Relaxed structures: P21212 Pd7Se4(010) on Fm-3m Cu(100)

2 cells of Pd7Se4(010) on 12 of Cu(100), with [100] along [010]; the film is strained by +2.2% and +0.7% in the plane and −1.8% along its normal. The learned potential PET-MAD placed the film on the substrate, for up to three pairs of terminations. DFT then relaxed up to 6 Å on each side of the interface, with the rest of the substrate held and the rest of the film rigid, and the same atoms of each slab alone.

The interface (84 Cu, 42 Pd and 24 Se atoms), relaxed in r2SCAN+rVV10:
150
Lattice="-5.0479 5.0479 0 -7.5718 -7.5718 0 0 0 40.32" pbc="T T F"
Cu -7.572 -5.049 7.189
Cu -10.096 -2.525 7.189
Cu -7.572 -2.525 7.189
Cu -5.048 -2.525 7.189
Cu -10.096 -0.001 7.189
Cu -7.572 -0.001 7.189
Cu -5.048 -0.001 7.189
Cu -2.524 -0.001 7.189
Cu -7.572 2.523 7.189
Cu -5.048 2.523 7.189
Cu -2.524 2.523 7.189
Cu -5.048 5.047 7.189
Cu -6.311 -6.311 8.907
Cu -8.834 -3.787 8.907
Cu -6.311 -3.787 8.907
Cu -3.787 -3.787 8.907
Cu -8.834 -1.263 8.907
Cu -6.31 -1.263 8.907
Cu -3.787 -1.263 8.907
Cu -1.263 -1.263 8.907
Cu -6.31 1.261 8.907
Cu -3.787 1.261 8.907
Cu -1.263 1.261 8.907
Cu -3.787 3.784 8.907
Cu -7.571 -7.571 10.685
Cu -10.095 -5.047 10.685
Cu -7.571 -5.047 10.685
Cu -5.047 -5.047 10.685
Cu -10.095 -2.523 10.685
Cu -7.571 -2.523 10.685
Cu -5.047 -2.523 10.685
Cu -2.523 -2.523 10.685
Cu -7.571 0.001 10.685
Cu -5.047 0.001 10.685
Cu -2.523 0.001 10.685
Cu -5.047 2.525 10.685
Cu -6.31 -6.31 12.439
Cu -8.834 -3.786 12.439
Cu -6.31 -3.786 12.439
Cu -3.786 -3.786 12.439
Cu -8.834 -1.262 12.439
Cu -6.31 -1.262 12.439
Cu -3.786 -1.262 12.439
Cu -1.262 -1.262 12.439
Cu -6.31 1.262 12.439
Cu -3.786 1.262 12.439
Cu -1.262 1.262 12.439
Cu -3.786 3.786 12.439
Cu -10.085 -5.036 14.213
Cu -7.562 -5.047 14.227
Cu -12.596 -2.519 14.2
Cu -10.084 -2.518 14.212
Cu -7.567 -2.523 14.23
Cu -5.064 -2.527 14.207
Cu -10.102 -0.009 14.206
Cu -7.584 -0.013 14.217
Cu -5.064 -0.002 14.197
Cu -2.527 0.002 14.188
Cu -7.586 2.508 14.219
Cu -5.042 2.528 14.211
Cu -1.251 -1.241 15.92
Cu -11.315 -3.758 16
Cu -8.82 -3.768 16.01
Cu -6.299 -3.801 16.023
Cu -3.846 -3.819 15.99
Cu -11.331 -1.278 16.019
Cu -8.85 -1.266 16.018
Cu -6.31 -1.264 16.026
Cu -3.838 -1.244 15.953
Cu -6.311 1.229 15.974
Cu -3.775 1.261 15.954
Cu -1.25 1.25 15.959
Cu -2.584 -2.489 17.558
Cu -5.045 2.548 17.599
Cu -10.04 -5.079 17.733
Cu -7.575 -5.117 17.712
Cu -7.543 -2.514 17.727
Cu -2.524 -0.029 17.662
Cu -5.024 -2.552 17.844
Cu -5.013 0.023 17.8
Cu -0.02 -0.019 17.784
Cu -7.612 0.059 17.755
Cu -5.081 -5.076 17.862
Cu -10.093 -2.55 17.88
Pd -6.471 1.611 19.471
Pd -3.803 3.531 19.624
Pd -8.529 -3.896 19.676
Pd -3.491 -1.375 19.719
Pd -6.338 -1.172 19.653
Pd -6.54 -6.278 19.79
Pd -1.626 1.055 19.782
Se -8.949 -1.281 19.919
Se -5.977 -3.523 20.3
Se -4.104 1.001 20.308
Se -6.039 3.834 20.595
Pd -8.707 0.953 21.104
Pd -10.039 -2.815 21.669
Pd -6.083 0.475 21.845
Se -7.104 -5.941 22.356
Pd -7.306 -3.471 22.521
Se -3.388 -2.018 22.511
Pd -3.408 0.553 22.657
Pd -6.024 3.03 23
Pd -9.81 -0.602 23.128
Se -3.508 3.013 23.069
Se -7.368 -1.01 23.181
Pd -4.926 -3.065 24.019
Pd -1.047 0.657 23.99
Pd -9.133 -4.125 24.484
Pd -5.347 -0.339 24.484
Se -6.839 -3.747 25.315
Se -10.031 -1.892 25.315
Pd -8.143 0.003 25.327
Se -3.054 0.039 25.315
Se -6.245 1.894 25.315
Pd -4.357 3.789 25.327
Pd -7.203 -6.03 26.168
Pd -3.417 -2.244 26.168
Pd -6.202 -1.825 26.668
Pd -2.417 1.961 26.668
Se -9.077 0.846 27.54
Se -5.291 4.632 27.54
Pd -8.955 -1.638 27.624
Pd -5.169 2.148 27.624
Pd -6.427 -4.191 28.09
Pd -2.641 -0.405 28.09
Se -8.92 -4.046 28.152
Se -5.134 -0.26 28.152
Pd -11.322 -1.846 29.037
Pd -7.536 1.94 29.037
Pd -7.1 -0.867 29.5
Pd -3.314 2.919 29.5
Pd -8.069 -4.971 30.347
Pd -4.283 -1.186 30.347
Se -6.136 -3.066 30.364
Se -9.395 -1.223 30.389
Se -2.35 0.72 30.364
Se -5.609 2.563 30.389
Pd -3.923 -3.917 31.219
Pd -0.137 -0.131 31.219
Pd -10.067 -3.243 31.675
Pd -6.282 0.543 31.675
Pd -7.328 -3.283 32.49
Pd -3.542 0.503 32.49
Se -7.179 -5.744 32.636
Se -3.393 -1.959 32.636
Pd -9.807 -0.81 32.885
Pd -6.021 2.975 32.885
Se -7.392 -0.972 33.201
Se -3.606 2.814 33.201

The strained slab of P21212 Pd7Se4(010) alone (42 Pd and 24 Se atoms), relaxed in r2SCAN+rVV10:
66
Lattice="-5.0479 5.0479 0 -7.5718 -7.5718 0 0 0 28" pbc="T T F"
Se -4.894 0.731 7.034
Se -5.72 -3.477 7.294
Pd -6.902 2.337 7.334
Se -9.436 -1.361 7.657
Pd -2.5 0.542 7.798
Pd -7.844 -4.444 8.105
Pd -11.832 -1.909 8.142
Pd -4.359 -1.475 8.09
Pd -7.119 -1.759 8.153
Pd -4.011 2.672 8.296
Se -5.945 4.088 8.59
Pd -8.893 0.829 8.688
Pd -6.092 0.519 9.242
Pd -9.811 -3.071 9.456
Se -7.188 -5.629 10.238
Se -3.4 -2.137 10.307
Pd -3.505 0.391 10.396
Pd -7.253 -3.187 10.541
Pd -9.839 -0.662 10.812
Se -3.49 2.852 10.843
Pd -6.036 2.98 10.817
Se -7.364 -0.766 10.895
Pd -1.118 0.701 11.745
Pd -4.892 -3.129 11.86
Pd -9.16 -4.104 12.275
Pd -5.374 -0.318 12.275
Se -6.867 -3.727 13.106
Se -10.058 -1.872 13.106
Pd -8.171 0.024 13.118
Se -3.081 0.059 13.106
Se -6.273 1.914 13.106
Pd -4.385 3.81 13.118
Pd -7.231 -6.01 13.959
Pd -3.445 -2.224 13.959
Pd -6.23 -1.805 14.459
Pd -2.444 1.981 14.459
Se -9.105 0.866 15.331
Se -5.319 4.652 15.331
Pd -8.983 -1.618 15.415
Pd -5.197 2.168 15.415
Pd -6.454 -4.17 15.88
Se -8.947 -4.026 15.943
Pd -2.668 -0.385 15.88
Se -5.161 -0.24 15.943
Pd -11.349 -1.825 16.828
Pd -7.563 1.961 16.828
Pd -7.128 -0.846 17.291
Pd -3.342 2.94 17.291
Pd -8.097 -4.951 18.138
Pd -4.311 -1.165 18.138
Se -6.163 -3.046 18.155
Se -9.423 -1.202 18.18
Se -2.377 0.74 18.155
Se -5.637 2.584 18.18
Pd -3.951 -3.896 19.01
Pd -0.165 -0.111 19.01
Pd -10.095 -3.222 19.466
Pd -6.309 0.564 19.466
Pd -7.356 -3.262 20.281
Pd -3.57 0.523 20.281
Se -7.206 -5.724 20.427
Se -3.42 -1.938 20.427
Pd -9.835 -0.79 20.676
Pd -6.049 2.996 20.676
Se -7.42 -0.952 20.992
Se -3.634 2.834 20.992

The interface (84 Cu, 42 Pd and 24 Se atoms), relaxed in r2SCAN+rVV10:
150
Lattice="-5.0479 5.0479 0 -7.5718 -7.5718 0 0 0 40.32" pbc="T T F"
Cu -7.572 -5.049 7.06
Cu -10.096 -2.525 7.06
Cu -7.572 -2.525 7.06
Cu -5.048 -2.525 7.06
Cu -10.096 -0.001 7.06
Cu -7.572 -0.001 7.06
Cu -5.048 -0.001 7.06
Cu -2.524 -0.001 7.06
Cu -7.572 2.523 7.06
Cu -5.048 2.523 7.06
Cu -2.524 2.523 7.06
Cu -5.048 5.047 7.06
Cu -6.311 -6.311 8.778
Cu -8.834 -3.787 8.778
Cu -6.311 -3.787 8.778
Cu -3.787 -3.787 8.778
Cu -8.834 -1.263 8.778
Cu -6.31 -1.263 8.778
Cu -3.787 -1.263 8.778
Cu -1.263 -1.263 8.778
Cu -6.31 1.261 8.778
Cu -3.787 1.261 8.778
Cu -1.263 1.261 8.778
Cu -3.787 3.784 8.778
Cu -7.571 -7.571 10.556
Cu -10.095 -5.047 10.556
Cu -7.571 -5.047 10.556
Cu -5.047 -5.047 10.556
Cu -10.095 -2.523 10.556
Cu -7.571 -2.523 10.556
Cu -5.047 -2.523 10.556
Cu -2.523 -2.523 10.556
Cu -7.571 0.001 10.556
Cu -5.047 0.001 10.556
Cu -2.523 0.001 10.556
Cu -5.047 2.525 10.556
Cu -6.31 -6.31 12.31
Cu -8.834 -3.786 12.31
Cu -6.31 -3.786 12.31
Cu -3.786 -3.786 12.31
Cu -8.834 -1.262 12.31
Cu -6.31 -1.262 12.31
Cu -3.786 -1.262 12.31
Cu -1.262 -1.262 12.31
Cu -6.31 1.262 12.31
Cu -3.786 1.262 12.31
Cu -1.262 1.262 12.31
Cu -3.786 3.786 12.31
Cu -7.576 -7.56 14.075
Cu -10.094 -5.028 14.1
Cu -7.589 -5.041 14.092
Cu -10.105 -2.512 14.099
Cu -7.578 -2.524 14.067
Cu -5.04 -2.526 14.084
Cu -10.104 -0.009 14.075
Cu -7.572 -0.001 14.057
Cu -5.041 -0.002 14.084
Cu -2.511 0.013 14.065
Cu -7.555 2.524 14.076
Cu -5.048 2.529 14.082
Cu -6.308 -3.786 15.846
Cu -6.345 -1.267 15.828
Cu -3.727 -1.256 15.825
Cu -8.816 1.23 15.841
Cu -6.321 1.251 15.846
Cu -3.765 1.269 15.848
Cu -6.352 -6.29 15.873
Cu -8.827 -3.737 15.877
Cu -8.819 -1.236 15.874
Cu -1.247 -1.224 15.878
Cu -1.269 1.253 15.886
Cu -3.826 3.811 15.873
Cu -4.982 -2.566 17.511
Cu -5.023 -0.044 17.477
Cu -10.131 -4.974 17.574
Cu -7.543 -4.962 17.622
Cu -10.19 -2.464 17.564
Cu -7.545 2.51 17.567
Cu -5.044 2.474 17.606
Cu -5.071 -5.02 17.654
Cu -7.526 -2.484 17.674
Cu -2.575 0.002 17.764
Cu -0.017 -0.014 17.79
Cu -7.567 0.07 17.757
Se -8.99 -5.956 19.424
Pd -9.062 -3.465 19.517
Se -5.472 -1.587 19.53
Pd -5.749 0.933 19.632
Se -9.094 -0.925 19.655
Pd -6.499 -5.998 19.761
Se -5.599 3.361 19.821
Pd -3.045 -1.703 19.86
Pd -3.215 0.872 20.903
Pd -6.832 -3.011 20.954
Pd -11.186 -3.899 21.327
Pd -7.447 -0.201 21.411
Se -6.953 -6.738 22.215
Pd -5.117 -4.899 22.157
Se -8.868 -3.589 22.189
Se -3.251 -3.01 22.179
Pd -1.356 -1.051 22.181
Se -5.145 0.289 22.243
Pd -9.222 -5.853 23.012
Pd -5.434 -2.046 23.058
Pd -4.444 2.188 23.533
Pd -8.24 -1.654 23.554
Se -6.026 -4.007 24.403
Se -2.24 -0.221 24.403
Pd -10.951 -1.444 24.487
Pd -7.166 2.342 24.487
Pd -8.423 -3.996 24.952
Se -10.916 -3.851 25.015
Pd -4.637 -0.21 24.952
Se -7.13 -0.065 25.015
Pd -8.276 -6.721 25.906
Pd -4.49 -2.935 25.906
Pd -9.085 -0.637 26.398
Pd -5.299 3.149 26.398
Se -6.331 -6.066 27.231
Pd -10.08 -4.765 27.245
Se -8.188 -2.871 27.238
Se -2.545 -2.28 27.231
Pd -6.294 -0.979 27.245
Se -4.402 0.915 27.238
Pd -5.971 -3.784 28.087
Pd -2.185 0.002 28.087
Pd -12.024 -2.954 28.552
Pd -8.238 0.831 28.552
Pd -9.311 -3.1 29.431
Pd -5.525 0.686 29.431
Se -9.217 -5.611 29.475
Se -5.431 -1.825 29.475
Pd -6.781 -5.637 30.02
Pd -2.995 -1.851 30.02
Se -9.284 -0.715 30.053
Se -5.498 3.071 30.053
Pd -7.07 -2.881 30.965
Pd -3.285 0.905 30.965
Pd -11.096 -3.604 31.36
Pd -7.31 0.182 31.36
Pd -5.056 -4.611 32.123
Pd -1.27 -0.825 32.123
Se -7.07 -6.527 32.342
Se -3.284 -2.741 32.342
Se -8.908 -3.435 32.495
Se -5.122 0.351 32.495
Pd -9.302 -5.769 32.923
Pd -5.516 -1.983 32.923
Pd -8.173 -1.354 33.311
Pd -4.387 2.432 33.311

The strained slab of P21212 Pd7Se4(010) alone (42 Pd and 24 Se atoms), relaxed in r2SCAN+rVV10:
66
Lattice="-5.0479 5.0479 0 -7.5718 -7.5718 0 0 0 28" pbc="T T F"
Se -9.157 -5.476 7.02
Se -5.371 -1.69 7.02
Pd -9.321 -3.052 7.351
Pd -5.535 0.733 7.351
Se -9.426 -0.621 7.593
Se -5.64 3.164 7.593
Pd -6.842 -5.561 7.732
Pd -3.056 -1.775 7.732
Pd -6.896 -2.815 8.533
Pd -3.11 0.97 8.533
Pd -7.453 -0.134 9.011
Pd -3.667 3.652 9.011
Se -8.895 -3.501 9.846
Se -5.11 0.285 9.846
Se -7.047 -6.754 9.86
Pd -5.145 -4.844 9.892
Se -3.262 -2.968 9.86
Pd -1.359 -1.058 9.891
Pd -9.247 -5.787 10.698
Pd -5.461 -2.001 10.698
Pd -8.255 -1.584 11.188
Pd -4.469 2.202 11.188
Se -6.06 -3.958 12.066
Se -2.274 -0.172 12.066
Pd -10.986 -1.395 12.15
Pd -7.2 2.391 12.15
Pd -8.457 -3.947 12.616
Pd -4.672 -0.161 12.616
Se -10.951 -3.802 12.678
Se -7.165 -0.017 12.678
Pd -8.311 -6.672 13.569
Pd -4.525 -2.886 13.569
Pd -9.12 -0.588 14.062
Pd -5.334 3.198 14.062
Se -6.366 -6.018 14.894
Pd -10.115 -4.716 14.909
Se -8.222 -2.822 14.902
Se -2.58 -2.232 14.894
Pd -6.329 -0.93 14.909
Se -4.436 0.964 14.902
Pd -6.005 -3.735 15.75
Pd -2.219 0.051 15.75
Pd -12.059 -2.906 16.216
Pd -8.273 0.88 16.216
Se -9.252 -5.562 17.138
Pd -9.346 -3.051 17.094
Se -5.466 -1.776 17.138
Pd -5.56 0.735 17.094
Pd -6.815 -5.588 17.684
Pd -3.029 -1.802 17.684
Se -9.318 -0.666 17.717
Se -5.532 3.12 17.717
Pd -7.105 -2.832 18.628
Pd -3.319 0.954 18.628
Pd -11.131 -3.555 19.023
Pd -7.345 0.231 19.023
Pd -5.091 -4.562 19.786
Pd -1.305 -0.776 19.786
Se -7.105 -6.479 20.006
Se -3.319 -2.693 20.006
Se -8.943 -3.386 20.159
Se -5.157 0.4 20.159
Pd -9.336 -5.72 20.586
Pd -5.55 -1.934 20.586
Pd -8.207 -1.305 20.975
Pd -4.421 2.481 20.975
